Relaxed crystal structures

Co2P (Fm-3m), no spin, relaxed in r2SCAN:
{"group": "Fm-3m", "cell": {"a": 5.106}, "sites": [["P", "4a", 0, 0, 0], ["Co", "8c", 0.25, 0.25, 0.25]]}

ThCo2 (P6/mmm), relaxed in r2SCAN:
{"group": "P6/mmm", "cell": {"a": 4.022, "c": 4}, "sites": [["Th", "1a", 0, 0, 0], ["Co", "2d", "1/3", "2/3", 0.5]]}

TaCo2 (I4/mmm), relaxed in r2SCAN:
{"group": "I4/mmm", "cell": {"a": 3.071, "c": 8.476}, "sites": [["Ta", "2a", 0, 0, 0], ["Co", "4e", 0, 0, 0.3309]]}

LuCo2 (I41/amd), relaxed in r2SCAN:
{"group": "I4_1/amd", "origin": 2, "cell": {"a": 5.061, "c": 6.873}, "sites": [["Lu", "4a", 0, 0.75, 0.125], ["Co", "8d", 0, 0, 0.5]]}
